Relaxed structures from a DFT study of one Co atom on free-standing monolayer 1H-MoSe2 with O in place of one Se of the upper face

They can include metastable forms and reference structures, such as a clean host or a free molecule. Learned potentials proposed many of the starting structures, and made any amorphous part.

A slab (CoMo27OSe53, net moment 3 μB), relaxed in r2SCAN+rVV10:
82
Lattice="14.8664 8.5831 0 -14.8664 8.5831 0 0 0 17" pbc="T T F"
Se -0.007 0.004 6.32
Se -1.672 2.845 6.526
Se -4.974 2.871 6.538
Se 1.657 2.853 6.502
Se 4.96 2.867 6.533
Se -9.911 5.722 6.525
Se -6.612 5.726 6.55
Se -0.004 5.719 6.533
Se 3.305 5.716 6.543
Se 6.611 5.729 6.549
Se 9.911 5.726 6.533
Se -11.568 8.598 6.498
Se -8.264 8.589 6.541
Se -1.657 8.575 6.549
Se 1.651 8.581 6.545
Se 11.566 8.608 6.526
Se -6.607 11.445 6.545
Se -3.299 11.445 6.543
Se -0.004 11.437 6.533
Se 3.296 11.445 6.541
Se 6.601 11.445 6.55
Se -1.643 14.304 6.502
Se 1.636 14.301 6.498
Se -3.311 5.709 6.551
Se -4.958 8.583 6.552
Se 4.954 8.584 6.551
Se 8.266 8.595 6.55
Mo -1.543 0.89 8.107
Mo 1.567 0.907 8.098
Mo -0.002 15.355 8.098
Mo -6.617 3.819 8.209
Mo -3.329 3.787 8.193
Mo 0.011 3.792 8.173
Mo 3.296 3.792 8.186
Mo 6.606 3.816 8.201
Mo -11.585 6.688 8.156
Mo -8.275 6.682 8.197
Mo -4.958 6.675 8.208
Mo -1.651 6.662 8.204
Mo 1.649 6.667 8.197
Mo 4.953 6.673 8.206
Mo 8.271 6.681 8.204
Mo -9.934 9.542 8.184
Mo -6.615 9.539 8.205
Mo -3.303 9.539 8.206
Mo -0.003 9.536 8.201
Mo 3.297 9.541 8.204
Mo 6.606 9.538 8.208
Mo 9.922 9.572 8.193
Mo -4.95 12.404 8.197
Mo -1.636 12.415 8.186
Mo 1.635 12.414 8.184
Mo 4.942 12.407 8.197
Mo -3.28 15.26 8.173
O -14.841 8.568 9.19
Se 1.619 2.773 9.821
Se -9.947 5.742 9.841
Se 0.005 5.696 9.846
Se -11.654 8.589 9.806
Se -4.932 14.312 9.846
Se -1.593 14.378 9.821
Se 1.6 14.38 9.805
Se -1.594 2.835 9.892
Se -4.966 2.866 9.877
Se 4.943 2.854 9.851
Se -6.623 5.732 9.862
Se -3.303 5.7 9.858
Se 3.295 5.698 9.853
Se 6.613 5.725 9.86
Se 11.613 8.545 9.892
Se -8.288 8.59 9.853
Se -4.959 8.587 9.864
Se -1.652 8.576 9.86
Se 1.648 8.577 9.858
Se 4.95 8.583 9.864
Se 8.278 8.592 9.858
Se -6.605 11.45 9.858
Se -3.288 11.463 9.853
Se 0 11.457 9.851
Se 3.283 11.464 9.852
Se 6.59 11.452 9.861
Co 13.771 9.213 10.68

A slab (CoMo27OSe53, net moment 3 μB), relaxed in r2SCAN+rVV10:
82
Lattice="14.8664 8.5831 0 -14.8664 8.5831 0 0 0 17" pbc="T T F"
Se -0.001 17.149 6.564
Se 9.91 5.72 6.727
Se -11.573 8.599 6.718
Se -8.27 8.588 6.748
Se 8.268 8.588 6.748
Se 11.572 8.6 6.72
Se -6.607 11.442 6.746
Se -3.301 11.434 6.742
Se -0.001 11.425 6.737
Se 3.299 11.434 6.742
Se 6.605 11.441 6.746
Se -1.646 14.285 6.695
Se 1.643 14.285 6.695
Se 4.955 14.302 6.726
Se -4.957 2.861 6.752
Se -1.639 2.854 6.802
Se 1.636 2.854 6.802
Se 4.954 2.861 6.752
Se -6.607 5.724 6.75
Se -3.301 5.712 6.774
Se -0.001 5.704 6.791
Se 3.298 5.712 6.774
Se 6.605 5.724 6.751
Se -4.957 8.579 6.756
Se -1.652 8.568 6.765
Se 1.65 8.567 6.765
Se 4.955 8.578 6.757
Mo -13.311 9.453 8.346
Mo 13.314 9.457 8.346
Mo -0.001 15.303 8.299
Mo -3.32 3.803 8.422
Mo 3.317 3.803 8.422
Mo -8.272 6.676 8.399
Mo -4.962 6.675 8.418
Mo -1.651 6.673 8.438
Mo 1.649 6.672 8.438
Mo 4.959 6.674 8.418
Mo 8.269 6.676 8.399
Mo -9.927 9.538 8.405
Mo -6.614 9.536 8.407
Mo -3.304 9.538 8.413
Mo -0.001 9.535 8.415
Mo 3.302 9.538 8.413
Mo 6.612 9.536 8.408
Mo 9.924 9.539 8.405
Mo -8.253 12.397 8.407
Mo -4.948 12.401 8.395
Mo -1.642 12.404 8.387
Mo 1.64 12.404 8.387
Mo 4.945 12.401 8.395
Mo 8.251 12.398 8.407
Mo -3.282 15.259 8.362
Mo 3.281 15.259 8.361
Mo -0.003 3.834 8.482
O 0.002 17.059 9.427
Se -11.631 8.569 10.03
Se 11.631 8.571 10.029
Se -4.925 14.317 10.042
Se 4.923 14.317 10.041
Se -1.607 14.353 10.014
Se 1.606 14.353 10.013
Se -6.626 5.722 10.065
Se -3.319 5.72 10.082
Se -0.001 5.744 10.12
Se 3.316 5.719 10.083
Se 6.623 5.722 10.065
Se -8.278 8.579 10.061
Se -4.963 8.588 10.069
Se -1.656 8.594 10.08
Se 1.654 8.594 10.08
Se 4.961 8.588 10.069
Se 8.275 8.579 10.062
Se -9.891 11.434 10.069
Se -6.596 11.448 10.06
Se 6.593 11.448 10.06
Se 9.888 11.435 10.069
Se -3.293 11.462 10.056
Se -0.001 11.459 10.056
Se 3.291 11.461 10.056
Se -1.703 2.894 10.195
Se 1.698 2.885 10.19
Co -0.008 1.479 10.436

A slab (CoMo27OSe53, net moment 3 μB), relaxed in r2SCAN+rVV10:
82
Lattice="14.8664 8.5831 0 -14.8664 8.5831 0 0 0 17" pbc="T T F"
Se -14.864 8.583 6.229
Se -1.66 2.84 6.43
Se 1.664 2.852 6.413
Se -0.001 5.728 6.439
Se -11.566 8.598 6.414
Se 1.623 14.311 6.433
Se 4.957 14.3 6.44
Se 4.967 2.868 6.453
Se -6.607 5.722 6.463
Se -3.305 5.708 6.465
Se 3.307 5.718 6.458
Se 6.616 5.727 6.486
Se -8.263 8.586 6.457
Se -4.953 8.582 6.478
Se -1.659 8.584 6.473
Se 1.654 8.585 6.464
Se 4.96 8.586 6.48
Se 8.27 8.58 6.494
Se 11.576 8.57 6.497
Se -6.6 11.447 6.484
Se -3.301 11.448 6.49
Se -0.012 11.446 6.468
Se 6.605 11.435 6.474
Se 9.907 11.435 6.468
Se 3.29 11.451 6.467
Se -4.941 14.309 6.52
Se -1.668 14.325 6.509
Mo -1.513 0.906 8.044
Mo 1.562 0.904 8.016
Mo 0.022 15.41 8.046
Mo -6.61 3.819 8.124
Mo -3.294 3.79 8.116
Mo 0.007 3.8 8.073
Mo 3.297 3.793 8.101
Mo 6.603 3.811 8.135
Mo -11.575 6.689 8.074
Mo -8.272 6.677 8.111
Mo -4.954 6.667 8.126
Mo -1.648 6.662 8.116
Mo 1.649 6.666 8.111
Mo 4.944 6.671 8.13
Mo -9.934 9.541 8.101
Mo -6.618 9.527 8.129
Mo -3.304 9.536 8.143
Mo 0.003 9.533 8.124
Mo 3.298 9.543 8.128
Mo 6.611 9.536 8.145
Mo 9.917 9.547 8.141
Mo -1.648 12.387 8.14
Mo 1.631 12.42 8.117
Mo 4.945 12.407 8.117
Mo 8.255 6.684 8.159
Mo 11.551 6.69 8.171
Mo -4.949 12.38 8.157
O 0.032 0.022 9.068
Se -1.591 2.804 9.738
Se 1.618 2.781 9.724
Se -11.65 8.594 9.724
Se 1.627 14.389 9.739
Se 4.933 2.848 9.774
Se -4.954 2.877 9.785
Se -9.94 5.742 9.759
Se -6.62 5.728 9.778
Se -3.292 5.698 9.776
Se 0.004 5.689 9.758
Se 3.285 5.694 9.772
Se 6.581 5.719 9.795
Se -8.294 8.58 9.771
Se -4.962 8.571 9.788
Se -1.645 8.566 9.782
Se 1.652 8.57 9.778
Se 4.945 8.583 9.789
Se 8.275 8.595 9.812
Se 11.674 8.72 9.836
Se -6.624 11.42 9.796
Se -3.288 11.442 9.811
Se 0.012 11.437 9.786
Se 3.287 11.467 9.777
Se 6.597 11.458 9.784
Se -1.499 14.333 9.825
Se -5.049 14.24 9.903
Co 11.548 6.704 10.771

A slab (CoMo27OSe53, net moment 1 μB), relaxed in r2SCAN+rVV10:
82
Lattice="14.8664 8.5831 0 -14.8664 8.5831 0 0 0 17" pbc="T T F"
Se -0.001 17.155 6.564
Se -9.911 5.726 6.728
Se 9.909 5.726 6.728
Se -11.573 8.606 6.72
Se -8.27 8.594 6.75
Se 8.268 8.594 6.75
Se 11.571 8.606 6.719
Se -6.607 11.448 6.747
Se -3.301 11.441 6.743
Se -0.001 11.432 6.739
Se 3.299 11.441 6.743
Se 6.605 11.448 6.747
Se -1.646 14.291 6.696
Se 1.644 14.291 6.696
Se -4.956 2.868 6.754
Se -1.638 2.861 6.804
Se 1.636 2.861 6.804
Se 4.954 2.868 6.754
Se -6.607 5.731 6.753
Se -3.301 5.719 6.775
Se -0.001 5.711 6.793
Se 3.298 5.719 6.776
Se 6.605 5.731 6.752
Se -4.957 8.585 6.759
Se -1.653 8.574 6.767
Se 1.65 8.574 6.767
Se 4.955 8.585 6.758
Mo -13.315 9.461 8.346
Mo 13.31 9.46 8.346
Mo -0.001 15.31 8.3
Mo -6.615 3.821 8.409
Mo -3.319 3.809 8.423
Mo 3.318 3.809 8.424
Mo 6.613 3.821 8.408
Mo -8.272 6.683 8.401
Mo -4.961 6.681 8.42
Mo -1.651 6.679 8.44
Mo 1.649 6.679 8.44
Mo 4.959 6.681 8.42
Mo 8.269 6.683 8.4
Mo -9.926 9.546 8.406
Mo -6.614 9.543 8.409
Mo -3.304 9.544 8.415
Mo -0.001 9.542 8.417
Mo 3.302 9.545 8.414
Mo 6.612 9.543 8.409
Mo 9.924 9.545 8.406
Mo -4.948 12.408 8.397
Mo -1.643 12.41 8.388
Mo 1.64 12.411 8.388
Mo 4.946 12.408 8.397
Mo -3.283 15.266 8.363
Mo 3.281 15.265 8.363
Mo 0 3.842 8.484
O -0.003 17.065 9.427
Se -9.943 5.741 10.043
Se 9.941 5.74 10.043
Se -11.633 8.577 10.03
Se 11.629 8.576 10.031
Se -1.608 14.36 10.014
Se 1.605 14.36 10.014
Se -6.625 5.729 10.067
Se -3.318 5.726 10.084
Se 3.316 5.726 10.084
Se 6.623 5.729 10.066
Se -0.001 5.752 10.122
Se -8.278 8.586 10.063
Se -4.963 8.594 10.071
Se -1.656 8.601 10.082
Se 1.654 8.601 10.082
Se 4.961 8.595 10.071
Se 8.275 8.586 10.063
Se -9.891 11.441 10.071
Se 9.889 11.441 10.071
Se -6.596 11.455 10.062
Se -3.293 11.468 10.057
Se -0.001 11.466 10.058
Se 3.29 11.469 10.057
Se 6.594 11.455 10.062
Se -1.701 2.893 10.192
Se 1.7 2.898 10.196
Co 0.003 1.486 10.436

A slab (CoMo27OSe53, net moment 3 μB), relaxed in r2SCAN+rVV10:
82
Lattice="14.8664 8.5831 0 -14.8664 8.5831 0 0 0 17" pbc="T T F"
Co -0.049 15.212 6.267
Se 0.015 0.149 6.998
Se -1.768 14.219 7.225
Se 1.743 14.244 7.25
Se -1.673 2.873 7.35
Se 1.677 2.876 7.348
Se -11.548 8.616 7.321
Se 11.557 8.607 7.32
Se -4.965 2.872 7.393
Se 4.968 2.876 7.393
Se -9.879 5.721 7.373
Se -6.601 5.723 7.414
Se -3.307 5.721 7.41
Se 0.001 5.729 7.389
Se 3.308 5.723 7.41
Se 6.599 5.725 7.415
Se 9.872 5.717 7.374
Se -8.253 8.587 7.404
Se -4.959 8.575 7.421
Se -1.659 8.57 7.41
Se 1.658 8.572 7.411
Se 4.958 8.578 7.422
Se 8.255 8.587 7.403
Se -6.611 11.439 7.409
Se -3.317 11.415 7.393
Se -0.001 11.413 7.362
Se 3.311 11.421 7.393
Se 6.608 11.441 7.411
Mo -0.031 15.397 8.845
Mo -13.296 9.482 8.915
Mo 13.312 9.477 8.913
Mo -3.299 3.795 9.048
Mo 0.002 3.79 9.008
Mo 3.302 3.798 9.048
Mo -11.564 6.716 8.977
Mo 11.568 6.697 8.974
Mo -9.932 9.548 9.033
Mo 9.937 9.541 9.031
Mo -4.949 12.404 9.049
Mo -1.633 12.39 9.012
Mo 1.625 12.39 9.015
Mo 4.943 12.409 9.049
Mo -6.607 3.814 9.068
Mo 6.608 3.816 9.069
Mo -8.264 6.678 9.059
Mo -4.953 6.668 9.078
Mo -1.649 6.66 9.065
Mo 1.649 6.661 9.065
Mo 4.952 6.671 9.079
Mo 8.262 6.679 9.06
Mo -6.612 9.537 9.073
Mo -3.304 9.532 9.071
Mo -0.003 9.533 9.054
Mo 3.303 9.537 9.071
Mo 6.612 9.538 9.073
O 0.005 17.149 9.889
Se -1.606 2.757 10.649
Se -11.665 8.592 10.637
Se 11.675 8.585 10.631
Se -1.574 14.397 10.58
Se 1.559 14.416 10.567
Se 1.611 2.76 10.65
Se -6.618 5.721 10.728
Se -3.291 5.691 10.724
Se 0 5.673 10.705
Se 3.291 5.694 10.724
Se 6.617 5.723 10.729
Se -9.961 5.75 10.687
Se -8.293 8.589 10.713
Se -4.957 8.582 10.733
Se -1.646 8.575 10.722
Se 1.645 8.577 10.721
Se 4.956 8.586 10.733
Se 8.296 8.59 10.713
Se -9.925 11.432 10.713
Se 9.927 11.427 10.711
Se -6.596 11.453 10.722
Se -3.28 11.472 10.702
Se -0.001 11.467 10.691
Se 3.275 11.477 10.704
Se 6.594 11.455 10.72
Se -4.91 14.328 10.686

A slab (CoMo27OSe53, net moment 1 μB), relaxed in r2SCAN+rVV10:
82
Lattice="14.8664 8.5831 0 -14.8664 8.5831 0 0 0 17" pbc="T T F"
Co 0 2.073 6.003
Se -0.001 17.132 7.306
Se -1.658 2.857 7.59
Se 1.656 2.857 7.59
Se -0.001 5.737 7.644
Se -11.56 8.585 7.6
Se 11.558 8.585 7.6
Se -1.632 14.285 7.63
Se 1.629 14.285 7.63
Se 4.971 2.869 7.653
Se -6.612 5.726 7.677
Se -3.314 5.729 7.668
Se 3.311 5.729 7.668
Se 6.61 5.726 7.677
Se -8.262 8.586 7.668
Se -4.958 8.585 7.686
Se -1.656 8.582 7.685
Se 1.653 8.582 7.685
Se 4.956 8.585 7.686
Se 8.26 8.586 7.668
Se -6.602 11.442 7.678
Se -3.298 11.44 7.678
Se -0.001 11.428 7.672
Se 3.296 11.44 7.678
Se 6.599 11.442 7.678
Se 9.893 11.453 7.653
Se -4.958 14.297 7.652
Se 4.956 14.297 7.652
Mo -13.322 9.47 9.171
Mo 13.319 9.47 9.171
Mo -0.001 15.36 9.236
Mo -3.31 3.802 9.31
Mo -0.001 3.798 9.269
Mo 3.307 3.802 9.309
Mo -8.276 6.678 9.324
Mo -4.959 6.673 9.338
Mo -1.652 6.66 9.327
Mo 1.649 6.66 9.327
Mo 4.957 6.673 9.337
Mo 8.274 6.678 9.324
Mo -9.942 9.544 9.299
Mo -6.617 9.537 9.337
Mo -3.304 9.538 9.343
Mo -0.001 9.532 9.341
Mo 3.302 9.538 9.343
Mo 6.615 9.537 9.337
Mo 9.939 9.544 9.299
Mo -8.257 12.397 9.33
Mo -4.947 12.404 9.33
Mo -1.637 12.407 9.322
Mo 1.635 12.407 9.322
Mo 4.945 12.404 9.33
Mo 8.254 12.397 9.33
Mo -3.279 15.267 9.274
Mo 3.276 15.267 9.274
O -0.001 17.159 10.193
Se -1.611 2.759 10.902
Se 1.609 2.759 10.903
Se -11.679 8.598 10.905
Se 11.677 8.598 10.905
Se -1.6 14.38 10.937
Se 1.598 14.38 10.938
Se -4.941 2.851 10.974
Se 4.939 2.851 10.974
Se -9.953 5.745 10.967
Se -6.622 5.723 10.988
Se -3.299 5.692 10.983
Se -0.001 5.672 10.968
Se 3.297 5.692 10.983
Se 6.62 5.724 10.988
Se 9.951 5.745 10.967
Se -8.301 8.589 10.977
Se -4.963 8.582 10.997
Se -1.653 8.567 10.994
Se 1.65 8.567 10.994
Se 4.961 8.582 10.997
Se 8.299 8.589 10.977
Se -6.604 11.45 10.991
Se 6.602 11.45 10.991
Se -3.29 11.463 10.991
Se -0.001 11.454 10.991
Se 3.287 11.463 10.991

A slab (CoMo27OSe53, net moment 3 μB), relaxed in r2SCAN+rVV10:
82
Lattice="14.8664 8.5831 0 -14.8664 8.5831 0 0 0 17" pbc="T T F"
Se 11.44 8.539 6.697
Se -4.986 2.878 6.785
Se -1.681 2.966 6.812
Se -6.602 5.74 6.792
Se 6.578 5.707 6.836
Se -3.311 5.759 6.831
Se -11.503 8.561 6.778
Se -8.236 8.596 6.816
Se -4.938 8.618 6.825
Se 4.912 8.551 6.826
Se 8.192 8.558 6.786
Se 3.281 11.426 6.815
Se 6.582 11.426 6.788
Se -6.605 11.462 6.834
Se -4.952 14.303 6.837
Se 1.645 14.311 6.834
Se 4.974 14.286 6.794
Se -0.047 0.055 6.875
Se 4.932 2.864 6.86
Se -0.006 5.696 6.891
Se 3.269 5.678 6.877
Se -1.649 8.59 6.855
Se 1.626 8.561 6.86
Se -3.282 11.477 6.852
Se -0.014 11.455 6.854
Se -1.594 14.355 6.865
Se 1.619 2.791 6.968
Mo 9.842 9.528 8.425
Mo 12.961 9.634 8.374
Mo 8.23 12.403 8.44
Mo -3.357 3.839 8.467
Mo 3.298 3.784 8.549
Mo -11.515 6.664 8.465
Mo -8.246 6.671 8.456
Mo -4.969 6.703 8.473
Mo -1.659 6.687 8.521
Mo 1.637 6.665 8.538
Mo 4.933 6.659 8.506
Mo 8.237 6.675 8.474
Mo 11.564 6.721 8.478
Mo -9.888 9.513 8.488
Mo -0.009 9.546 8.515
Mo 3.288 9.53 8.491
Mo 6.573 9.524 8.46
Mo -6.593 9.552 8.483
Mo -3.297 9.561 8.504
Mo -8.261 12.392 8.502
Mo -4.952 12.408 8.499
Mo -1.641 12.445 8.517
Mo 1.662 12.395 8.491
Mo 4.95 12.38 8.455
Mo 0.082 15.318 8.52
Mo -0.048 3.845 8.616
Mo -13.067 9.353 8.555
Co -0.267 1.334 9.771
O -14.361 8.309 9.764
Se -6.616 5.715 10.117
Se -3.351 5.744 10.141
Se 9.912 5.747 10.134
Se -8.225 8.567 10.131
Se -4.956 8.599 10.146
Se 4.943 8.581 10.144
Se 8.223 8.586 10.118
Se 11.487 8.617 10.112
Se 3.314 11.441 10.139
Se 6.596 11.437 10.11
Se 9.847 11.435 10.093
Se 1.706 14.295 10.15
Se 4.987 14.276 10.117
Se 1.665 2.779 10.244
Se 3.3 5.708 10.189
Se 6.605 5.721 10.152
Se -0.016 5.768 10.224
Se -11.436 8.494 10.205
Se -1.663 8.603 10.174
Se 1.648 8.596 10.172
Se -9.888 11.415 10.168
Se -6.6 11.449 10.155
Se -3.296 11.478 10.165
Se 0.005 11.47 10.163
Se -1.609 14.406 10.153
Se -1.785 2.996 10.303

A slab (CoMo27OSe53, net moment 3 μB), relaxed in r2SCAN+rVV10:
82
Lattice="14.8664 8.5831 0 -14.8664 8.5831 0 0 0 17" pbc="T T F"
Se -1.808 3.391 6.619
Se 0.198 16.844 6.574
Se 1.71 2.867 6.847
Se 0.01 5.923 6.931
Se -11.453 8.525 6.922
Se 3.314 5.751 7.025
Se -3.37 5.859 7.037
Se 11.556 8.539 7.002
Se -9.879 11.441 7.022
Se 9.851 11.445 7.002
Se -1.674 14.233 7.026
Se 1.682 14.199 7.012
Co -0.403 1.791 7.099
Se -6.619 5.736 7.077
Se 6.609 5.72 7.07
Se -8.235 8.58 7.073
Se -4.973 8.621 7.103
Se 1.662 8.633 7.079
Se 4.955 8.587 7.079
Se 8.248 8.569 7.059
Se -1.672 8.653 7.081
Se -6.605 11.443 7.091
Se -3.316 11.444 7.102
Se -0.004 11.433 7.087
Se 3.312 11.427 7.086
Se 6.592 11.434 7.072
Se -4.971 14.279 7.067
Se 4.984 14.272 7.05
Mo -13.216 9.385 8.436
Mo -0.029 3.971 8.451
Mo 3.289 3.797 8.626
Mo -3.359 3.861 8.592
Mo 13.335 9.275 8.587
Mo 0.017 15.27 8.572
Mo 6.594 3.811 8.724
Mo -8.273 6.674 8.731
Mo -4.982 6.709 8.746
Mo -1.648 6.719 8.686
Mo 1.648 6.694 8.689
Mo 4.949 6.669 8.718
Mo 8.264 6.67 8.728
Mo -9.936 9.527 8.679
Mo 6.612 9.531 8.731
Mo 9.937 9.543 8.667
Mo -1.646 12.396 8.743
Mo 1.653 12.379 8.738
Mo 4.953 12.392 8.738
Mo 8.251 12.393 8.713
Mo -3.301 15.241 8.697
Mo 3.302 15.251 8.654
Mo -6.624 9.549 8.759
Mo -0.002 9.548 8.751
Mo 3.314 9.539 8.751
Mo -3.318 9.556 8.768
Mo -4.964 12.4 8.755
O 0.049 17.07 9.508
Se -1.613 2.769 10.066
Se 1.533 2.758 10.106
Se -4.91 2.866 10.32
Se 4.886 2.851 10.333
Se -3.291 5.693 10.333
Se -0.008 5.685 10.306
Se 3.272 5.664 10.33
Se -11.679 8.589 10.28
Se -1.588 14.376 10.336
Se 1.61 14.368 10.32
Se -6.624 5.712 10.391
Se 6.597 5.719 10.382
Se 9.926 5.738 10.39
Se -8.314 8.59 10.382
Se -4.975 8.593 10.426
Se -1.653 8.575 10.401
Se 1.655 8.563 10.392
Se 4.967 8.564 10.395
Se 8.305 8.598 10.361
Se 11.609 8.576 10.358
Se 6.617 11.44 10.39
Se -6.636 11.459 10.41
Se -3.302 11.469 10.421
Se 0.003 11.452 10.412
Se 3.305 11.451 10.41
Se 4.918 14.321 10.369

A slab (CoMo27OSe53, net moment 3 μB), relaxed in r2SCAN+rVV10:
82
Lattice="14.8664 8.5831 0 -14.8664 8.5831 0 0 0 17" pbc="T T F"
Se -14.851 8.585 6.564
Se -1.661 2.838 6.72
Se 1.674 2.859 6.696
Se -6.606 5.717 6.748
Se 0.002 5.717 6.728
Se 3.314 5.717 6.744
Se -11.548 8.593 6.696
Se -8.252 8.584 6.744
Se 1.654 8.577 6.748
Se -9.894 11.447 6.74
Se 1.633 14.298 6.72
Se 4.958 14.299 6.728
Se -3.303 5.704 6.75
Se 6.621 5.722 6.768
Se -4.951 8.578 6.759
Se -1.655 8.577 6.753
Se 4.959 8.579 6.759
Se 8.269 8.577 6.776
Se 11.576 8.566 6.804
Se -6.594 11.445 6.768
Se -3.297 11.446 6.777
Se -0.001 11.438 6.755
Se 3.294 11.444 6.75
Se 6.606 11.435 6.753
Se 9.911 11.436 6.754
Se -4.941 14.306 6.793
Se -1.654 14.315 6.805
Mo -1.53 0.903 8.346
Mo -13.253 9.508 8.299
Mo 0.022 15.38 8.346
Mo -3.298 3.794 8.407
Mo 0.011 3.789 8.363
Mo 3.304 3.796 8.389
Mo -11.573 6.688 8.363
Mo -8.267 6.674 8.397
Mo -4.952 6.664 8.41
Mo -1.647 6.659 8.401
Mo 1.653 6.66 8.397
Mo 4.954 6.668 8.415
Mo 8.262 6.668 8.441
Mo -9.921 9.536 8.389
Mo -6.609 9.529 8.416
Mo -3.301 9.526 8.421
Mo 0.004 9.524 8.409
Mo 3.301 9.535 8.41
Mo 6.605 9.534 8.42
Mo 9.914 9.548 8.424
Mo -8.258 12.391 8.418
Mo -4.954 12.394 8.442
Mo -1.635 12.384 8.425
Mo 1.643 12.402 8.407
Mo 4.949 12.4 8.401
Mo 8.256 12.397 8.409
Mo -3.323 15.24 8.485
O -14.774 8.63 9.425
Se -1.606 2.801 10.031
Se 1.632 2.791 10.015
Se -9.937 5.736 10.043
Se 0.005 5.682 10.044
Se -11.628 8.591 10.014
Se 1.629 14.364 10.03
Se -4.958 2.877 10.071
Se -6.618 5.724 10.062
Se -3.292 5.702 10.063
Se 3.294 5.696 10.058
Se 6.596 5.712 10.083
Se -8.281 8.577 10.058
Se -4.957 8.568 10.072
Se -1.644 8.561 10.067
Se 1.654 8.563 10.062
Se 4.947 8.58 10.072
Se 8.254 8.589 10.085
Se -9.925 11.429 10.059
Se -6.616 11.429 10.083
Se -3.295 11.427 10.085
Se 0.019 11.424 10.072
Se 3.298 11.455 10.063
Se 6.598 11.452 10.067
Se -4.976 14.286 10.124
Se 11.513 8.604 10.195
Se -1.653 14.242 10.196
Co -1.284 16.418 10.436

A slab (CoMo27OSe53, net moment 3 μB), relaxed in r2SCAN+rVV10:
82
Lattice="14.8664 8.5831 0 -14.8664 8.5831 0 0 0 17" pbc="T T F"
Se -14.71 8.627 6.662
Se 7.996 8.443 6.83
Se 11.274 8.438 6.819
Se -11.387 8.538 6.794
Se -1.522 2.901 6.889
Se 1.766 2.874 6.868
Se 6.524 5.642 6.919
Se -9.833 5.684 6.896
Se -6.525 5.666 6.93
Se 3.293 5.726 6.92
Se -3.24 5.826 6.855
Se 0.046 5.793 6.894
Se -8.169 8.535 6.906
Se -4.904 8.59 6.942
Se -1.618 8.639 6.939
Se 1.639 8.628 6.929
Se 4.865 8.57 6.935
Se -9.866 11.404 6.896
Se -6.593 11.401 6.922
Se 6.636 11.412 6.932
Se -3.273 11.48 6.94
Se 0.004 11.503 6.926
Se 3.308 11.467 6.924
Se -5.053 14.236 6.92
Se 1.679 14.329 6.876
Se -1.626 14.401 6.914
Se 10.026 11.331 7.002
Co -0.677 1.255 8.404
Mo -13.03 9.437 8.425
Mo 0.115 3.899 8.536
Mo -11.492 6.684 8.515
Mo -9.84 9.486 8.545
Mo 11.88 10.117 8.536
Mo 0.085 15.435 8.475
Mo 3.358 3.792 8.554
Mo -3.168 4.065 8.578
Mo -8.188 6.637 8.57
Mo 4.91 6.648 8.591
Mo 8.125 6.604 8.585
Mo 11.466 6.623 8.556
Mo -4.886 6.668 8.592
Mo -1.609 6.716 8.589
Mo 1.657 6.712 8.586
Mo 9.53 9.224 8.571
Mo -6.57 9.511 8.588
Mo 6.518 9.491 8.591
Mo -3.265 9.571 8.599
Mo 0.015 9.598 8.595
Mo 3.264 9.568 8.595
Mo -8.26 12.335 8.581
Mo 8.307 12.346 8.584
Mo -4.972 12.366 8.59
Mo 4.985 12.386 8.575
Mo -1.624 12.485 8.58
Mo 1.664 12.455 8.568
O -14.589 8.64 9.449
Se 10.037 11.321 10.145
Se -1.484 2.795 10.187
Se 1.718 2.765 10.152
Se -9.879 5.719 10.21
Se -6.544 5.669 10.235
Se 0.047 5.737 10.249
Se 3.282 5.686 10.239
Se -8.214 8.537 10.233
Se -11.503 8.551 10.2
Se -4.914 8.588 10.248
Se -9.896 11.38 10.225
Se 6.63 11.425 10.237
Se -3.264 11.5 10.245
Se 0.014 11.531 10.241
Se 3.301 11.496 10.24
Se -5.029 14.256 10.235
Se 1.656 14.424 10.176
Se -1.577 14.49 10.174
Se 6.528 5.634 10.256
Se -3.236 5.809 10.321
Se 8.019 8.446 10.338
Se 11.331 8.454 10.274
Se -1.614 8.631 10.254
Se 1.638 8.619 10.259
Se 4.868 8.568 10.254
Se -6.602 11.404 10.254

A slab (CoMo27OSe53, net moment 3 μB), relaxed in r2SCAN+rVV10:
82
Lattice="14.8664 8.5831 0 -14.8664 8.5831 0 0 0 17" pbc="T T F"
Co -0.008 1.885 6.622
Se -0.006 16.887 6.56
Se -1.876 2.969 6.825
Se 1.862 2.968 6.826
Se -0.007 5.803 6.994
Se -11.508 8.557 6.965
Se 11.495 8.558 6.965
Se -1.664 14.241 7.028
Se 1.651 14.241 7.029
Se -6.625 5.727 7.115
Se 6.612 5.727 7.115
Se -3.354 5.764 7.077
Se 3.34 5.764 7.077
Se -8.249 8.58 7.102
Se -4.971 8.594 7.125
Se -1.67 8.604 7.102
Se 1.656 8.603 7.102
Se 4.958 8.594 7.125
Se 8.235 8.58 7.102
Se -6.599 11.441 7.12
Se -3.313 11.432 7.111
Se -0.007 11.422 7.094
Se 3.3 11.432 7.111
Se 6.585 11.441 7.12
Se -9.848 11.454 7.071
Se 9.834 11.454 7.071
Se -4.981 14.283 7.081
Se 4.968 14.283 7.081
Mo -0.007 3.842 8.535
Mo -13.279 9.447 8.465
Mo 13.266 9.447 8.465
Mo -0.007 15.342 8.583
Mo -3.349 3.815 8.695
Mo 3.335 3.815 8.695
Mo -1.659 6.668 8.72
Mo 1.646 6.668 8.72
Mo -9.941 9.54 8.713
Mo 9.927 9.54 8.713
Mo -1.644 12.396 8.744
Mo 1.631 12.396 8.744
Mo -3.29 15.264 8.676
Mo 3.277 15.264 8.676
Mo -8.282 6.678 8.763
Mo -4.973 6.681 8.771
Mo 4.96 6.681 8.771
Mo 8.269 6.678 8.762
Mo -6.621 9.54 8.782
Mo -3.312 9.539 8.779
Mo -0.007 9.533 8.763
Mo 3.298 9.538 8.779
Mo 6.607 9.54 8.782
Mo -8.25 12.4 8.769
Mo -4.949 12.402 8.77
Mo 4.935 12.402 8.77
Mo 8.236 12.4 8.769
O -0.007 0.009 9.466
Se -1.592 2.754 10.168
Se 1.578 2.754 10.168
Se -0.007 5.642 10.325
Se -11.708 8.601 10.293
Se 11.694 8.601 10.293
Se -1.592 14.397 10.326
Se 1.579 14.397 10.326
Se 4.923 2.846 10.39
Se -6.629 5.726 10.43
Se -3.292 5.687 10.387
Se 3.279 5.687 10.387
Se 6.616 5.726 10.429
Se 9.96 5.754 10.395
Se -8.318 8.593 10.41
Se -4.967 8.582 10.44
Se -1.652 8.552 10.413
Se 1.639 8.552 10.413
Se 4.953 8.582 10.44
Se 8.304 8.593 10.41
Se 9.93 11.43 10.389
Se -6.605 11.453 10.437
Se -3.287 11.463 10.428
Se -0.007 11.452 10.417
Se 3.274 11.463 10.428
Se 6.591 11.453 10.437
Se 4.893 14.337 10.396
